Relaxed surfaces of SbTe4Sc5 (R-3m)

Miller indices refer to the conventional cell with roughly a = 4.1 Å, c = 50.6 Å. A slab's termination, or an adsorbate's site, needn't be the most stable one. Unless it was free, the lattice is the bulk crystal's, which may come from another functional.

A (01-12) slab (3 Sb, 15 Sc and 12 Te atoms), relaxed in RPBE:
30
Lattice="4.2077 0 0 0 17.493 0 0 0 25.9712" pbc="T T F"
Te 0 2.731 7.48
Te 0 9.598 8.373
Sc 2.104 0.838 8.663
Sc 2.104 4.08 9.045
Sb 0 16.395 9.155
Sc 2.104 7.839 9.543
Sc 2.104 10.996 9.977
Te 0 5.836 10.299
Sc 2.104 14.84 10.416
Te 2.104 2.178 11.217
Te 0 12.762 11.193
Sc 0 0.193 11.978
Te 2.104 9.096 12.129
Sc 0 3.757 12.546
Sc 0 7.228 12.986
Sb 2.104 15.975 12.986
Sc 0 10.699 13.425
Te 2.104 5.361 13.842
Sc 0 14.263 13.993
Te 0 1.694 14.778
Te 2.104 12.278 14.754
Sc 2.104 17.109 15.555
Te 0 8.621 15.672
Sc 2.104 3.461 15.994
Sc 2.104 6.618 16.429
Sb 0 15.554 16.817
Sc 2.104 10.376 16.926
Sc 2.104 13.619 17.308
Te 0 4.859 17.598
Te 0 11.725 18.491

A (01-12) slab with H added as an adsorbate (1 H, 6 Sb, 30 Sc and 24 Te atoms), relaxed in RPBE with the first 32 atoms held:
61
Lattice="8.4155 0 0 0 17.493 0 0 0 25.9712" pbc="T T F"
Te 0 2.731 6.23
Te 4.208 2.731 6.23
Te 0 9.598 7.123
Te 4.208 9.598 7.123
Sc 2.104 0.838 7.413
Sc 6.312 0.838 7.413
Sc 2.104 4.08 7.796
Sc 6.312 4.08 7.796
Sb 0 16.395 7.905
Sb 4.208 16.395 7.905
Sc 2.104 7.839 8.293
Sc 6.312 7.839 8.293
Sc 2.104 10.996 8.727
Sc 6.312 10.996 8.727
Te 0 5.836 9.049
Te 4.208 5.836 9.049
Sc 2.104 14.84 9.166
Sc 6.312 14.84 9.166
Te 0 12.762 9.943
Te 4.208 12.762 9.943
Te 2.104 2.178 9.967
Te 6.312 2.178 9.967
Sc 0 0.193 10.728
Sc 4.208 0.193 10.728
Te 2.104 9.096 10.879
Te 6.312 9.096 10.879
Sc 0 3.757 11.296
Sc 4.208 3.757 11.296
Sc 0 7.228 11.736
Sc 4.208 7.228 11.736
Sb 2.104 15.975 11.736
Sb 6.312 15.975 11.736
Sc 4.232 10.718 12.137
Sc 8.391 10.718 12.137
Te 6.312 5.358 12.592
Te 2.104 5.386 12.674
Sc 0.019 14.239 12.746
Sc 4.188 14.239 12.746
Te 6.312 12.283 13.513
Te 0.005 1.699 13.552
Te 4.203 1.699 13.552
Te 2.104 12.187 13.584
Sc 2.104 17.092 14.316
Sc 6.312 17.094 14.314
Te 4.249 8.649 14.356
Te 8.374 8.649 14.356
Sc 2.104 3.487 14.795
Sc 6.312 3.482 14.763
Sc 6.312 6.636 15.178
Sc 2.104 6.818 15.347
Sb 0.005 15.53 15.576
Sb 4.203 15.53 15.576
Sc 6.312 10.369 15.688
Sc 2.104 10.121 15.856
Sc 2.104 13.579 16.089
Sc 6.312 13.593 16.08
Te 4.211 4.892 16.352
Te 8.412 4.892 16.352
H 2.104 8.299 16.716
Te 4.209 11.703 17.255
Te 8.414 11.703 17.255

A (01-12) slab with S added as an adsorbate (1 S, 6 Sb, 30 Sc and 24 Te atoms), relaxed in RPBE with the first 32 atoms held:
61
Lattice="8.4155 0 0 0 17.493 0 0 0 25.9712" pbc="T T F"
Te 0 2.731 6.23
Te 4.208 2.731 6.23
Te 0 9.598 7.123
Te 4.208 9.598 7.123
Sc 2.104 0.838 7.413
Sc 6.312 0.838 7.413
Sc 2.104 4.08 7.796
Sc 6.312 4.08 7.796
Sb 0 16.395 7.905
Sb 4.208 16.395 7.905
Sc 2.104 7.839 8.293
Sc 6.312 7.839 8.293
Sc 2.104 10.996 8.727
Sc 6.312 10.996 8.727
Te 0 5.836 9.049
Te 4.208 5.836 9.049
Sc 2.104 14.84 9.166
Sc 6.312 14.84 9.166
Te 0 12.762 9.943
Te 4.208 12.762 9.943
Te 2.104 2.178 9.967
Te 6.312 2.178 9.967
Sc 0 0.193 10.728
Sc 4.208 0.193 10.728
Te 2.104 9.096 10.879
Te 6.312 9.096 10.879
Sc 0 3.757 11.296
Sc 4.208 3.757 11.296
Sc 0 7.228 11.736
Sc 4.208 7.228 11.736
Sb 2.104 15.975 11.736
Sb 6.312 15.975 11.736
Sc 4.233 10.71 12.135
Sc 8.39 10.71 12.135
Te 6.312 5.365 12.587
Te 2.104 5.395 12.711
Sc 0.028 14.226 12.739
Sc 4.18 14.225 12.739
Te 0.006 1.681 13.509
Te 4.199 1.681 13.509
Te 6.312 12.278 13.511
Te 2.104 12.164 13.606
Sc 2.103 17.106 14.304
Sc 6.31 17.107 14.302
Te 4.232 8.639 14.406
Te 8.39 8.639 14.406
Sc 6.311 3.442 14.717
Sc 2.103 3.439 14.776
Sc 6.31 6.607 15.185
Sc 2.103 6.775 15.604
Sb 0.008 15.56 15.559
Sb 4.198 15.559 15.559
Sc 6.311 10.385 15.694
Sc 2.103 10.076 16.138
Sc 2.102 13.614 16.077
Sc 6.311 13.635 16.058
Te 4.243 4.789 16.341
Te 8.378 4.79 16.341
Te 4.245 11.798 17.272
Te 8.376 11.798 17.273
S 2.103 8.161 17.557

A (01-12) slab (6 Sb, 30 Sc and 24 Te atoms), relaxed in RPBE with the first 32 atoms held:
60
Lattice="8.4155 0 0 0 17.493 0 0 0 25.9712" pbc="T T F"
Te 0 2.731 6.23
Te 4.208 2.731 6.23
Te 0 9.598 7.123
Te 4.208 9.598 7.123
Sc 2.104 0.838 7.413
Sc 6.312 0.838 7.413
Sc 2.104 4.08 7.796
Sc 6.312 4.08 7.796
Sb 0 16.395 7.905
Sb 4.208 16.395 7.905
Sc 2.104 7.839 8.293
Sc 6.312 7.839 8.293
Sc 2.104 10.996 8.727
Sc 6.312 10.996 8.727
Te 0 5.836 9.049
Te 4.208 5.836 9.049
Sc 2.104 14.84 9.166
Sc 6.312 14.84 9.166
Te 0 12.762 9.943
Te 4.208 12.762 9.943
Te 2.104 2.178 9.967
Te 6.312 2.178 9.967
Sc 0 0.193 10.728
Sc 4.208 0.193 10.728
Te 2.104 9.096 10.879
Te 6.312 9.096 10.879
Sc 0 3.757 11.296
Sc 4.208 3.757 11.296
Sc 0 7.228 11.736
Sc 4.208 7.228 11.736
Sb 2.104 15.975 11.736
Sb 6.312 15.975 11.736
Sc 4.211 10.692 12.174
Sc 8.412 10.692 12.174
Te 2.104 5.361 12.594
Te 6.312 5.358 12.595
Sc 0 14.263 12.749
Sc 4.208 14.263 12.749
Te -0.001 1.702 13.534
Te 4.206 1.702 13.534
Te 2.104 12.266 13.498
Te 6.312 12.273 13.504
Sc 2.103 17.113 14.304
Sc 6.31 17.116 14.303
Te 4.208 8.62 14.422
Te 8.414 8.62 14.422
Sc 2.103 3.468 14.759
Sc 6.311 3.466 14.761
Sc 2.103 6.622 15.182
Sc 6.31 6.619 15.181
Sb 4.208 15.557 15.568
Sb 8.413 15.558 15.568
Sc 2.103 10.369 15.68
Sc 6.311 10.369 15.679
Sc 2.102 13.617 16.046
Sc 6.311 13.618 16.055
Te 0 4.873 16.358
Te 4.206 4.873 16.358
Te 0.002 11.725 17.237
Te 4.204 11.725 17.237
